Relaxed structures: Ag(111) on Ta2C(0001) (anti-CdI2 structure)

The metal film is strained to fit the substrate, and the learned potential PET-MAD placed it. DFT then relaxed the substrate's upper half and the film's two nearest planes, with the rest of the film rigid.

The substrate's slab alone (24 C and 48 Ta atoms), relaxed in r2SCAN+rVV10:
72
Lattice="0 -10.7485 0 9.3085 -5.3742 0 0 0 27.8749" pbc="T T F"
Ta 6.207 -12.541 5.5
Ta 1.553 -9.854 5.5
Ta 4.656 -9.854 5.5
Ta 7.758 -9.854 5.5
Ta 0.001 -7.166 5.5
Ta 3.104 -7.166 5.5
Ta 6.207 -7.166 5.5
Ta 1.553 -4.479 5.5
Ta 4.656 -4.479 5.5
Ta 7.758 -4.479 5.5
Ta 0.001 -1.792 5.5
Ta 3.104 -1.792 5.5
C 7.758 -13.436 6.71
C 3.104 -10.749 6.71
C 6.206 -10.749 6.71
C 1.552 -8.062 6.71
C 4.655 -8.062 6.71
C 7.758 -8.062 6.71
C 0.001 -5.375 6.71
C 3.104 -5.375 6.71
C 6.206 -5.375 6.71
C 1.552 -2.688 6.71
C 4.655 -2.688 6.71
C 0.001 0 6.71
Ta 4.654 -11.644 7.956
Ta 7.757 -11.644 7.956
Ta 0 -8.957 7.956
Ta 3.103 -8.957 7.956
Ta 6.206 -8.957 7.956
Ta 1.551 -6.27 7.956
Ta 4.654 -6.27 7.956
Ta 7.757 -6.27 7.956
Ta 0 -3.583 7.956
Ta 3.103 -3.583 7.956
Ta 6.206 -3.583 7.956
Ta 1.551 -0.896 7.956
Ta 7.758 -15.226 10.431
Ta 3.104 -12.539 10.431
Ta 6.207 -12.539 10.431
Ta 1.553 -9.852 10.431
Ta 4.656 -9.852 10.431
Ta 7.758 -9.852 10.431
Ta 0.002 -7.165 10.431
Ta 3.104 -7.165 10.431
Ta 6.207 -7.165 10.431
Ta 1.553 -4.478 10.431
Ta 4.656 -4.478 10.431
Ta 0.002 -1.791 10.431
C 4.656 -13.435 11.673
C 7.758 -13.435 11.673
C 0.001 -10.748 11.673
C 3.104 -10.748 11.673
C 6.207 -10.748 11.673
C 1.553 -8.061 11.673
C 4.656 -8.061 11.673
C 7.758 -8.061 11.673
C 0.001 -5.374 11.673
C 3.104 -5.374 11.673
C 6.207 -5.374 11.673
C 1.553 -2.687 11.673
Ta 6.207 -14.331 12.885
Ta 1.553 -11.644 12.885
Ta 4.656 -11.643 12.885
Ta 7.758 -11.643 12.885
Ta 0.001 -8.956 12.885
Ta 3.104 -8.956 12.885
Ta 6.207 -8.956 12.885
Ta 1.553 -6.269 12.885
Ta 4.656 -6.269 12.885
Ta 7.758 -6.269 12.885
Ta 0.001 -3.582 12.885
Ta 3.104 -3.582 12.885

The strained film alone (52 Ag atoms), relaxed in r2SCAN+rVV10:
52
Lattice="0 -10.7485 0 9.3085 -5.3742 0 0 0 27.8749" pbc="T T F"
Ag 8.475 -14.499 15.296
Ag 5.611 -13.672 15.296
Ag 7.759 -11.605 15.296
Ag 4.895 -10.779 15.296
Ag 2.031 -9.952 15.296
Ag 7.043 -8.712 15.296
Ag 4.179 -7.885 15.296
Ag 1.315 -7.058 15.296
Ag 9.191 -6.645 15.296
Ag 6.327 -5.818 15.296
Ag 3.463 -4.991 15.296
Ag 0.599 -4.164 15.296
Ag 2.747 -2.097 15.296
Ag 7.283 -13.259 17.57
Ag 4.419 -12.432 17.57
Ag 1.554 -11.605 17.57
Ag 6.567 -10.365 17.57
Ag 3.703 -9.538 17.57
Ag 0.838 -8.712 17.57
Ag 8.715 -8.298 17.57
Ag 5.851 -7.471 17.57
Ag 2.987 -6.645 17.57
Ag 0.122 -5.818 17.57
Ag 7.999 -5.404 17.57
Ag 5.135 -4.578 17.57
Ag 2.271 -3.751 17.57
Ag 8.956 -12.844 19.843
Ag 6.091 -12.017 19.843
Ag 3.227 -11.19 19.843
Ag 0.363 -10.363 19.843
Ag 8.24 -9.95 19.843
Ag 5.375 -9.123 19.843
Ag 2.511 -8.296 19.843
Ag 7.524 -7.056 19.843
Ag 4.659 -6.229 19.843
Ag 1.795 -5.402 19.843
Ag 6.808 -4.162 19.843
Ag 3.943 -3.335 19.843
Ag 1.079 -2.509 19.843
Ag 8.478 -14.497 22.195
Ag 5.614 -13.671 22.195
Ag 7.762 -11.604 22.195
Ag 4.898 -10.777 22.195
Ag 2.034 -9.95 22.195
Ag 7.046 -8.71 22.195
Ag 4.182 -7.883 22.195
Ag 1.318 -7.056 22.195
Ag 9.194 -6.643 22.195
Ag 6.33 -5.816 22.195
Ag 3.466 -4.989 22.195
Ag 0.602 -4.162 22.195
Ag 2.75 -2.095 22.195
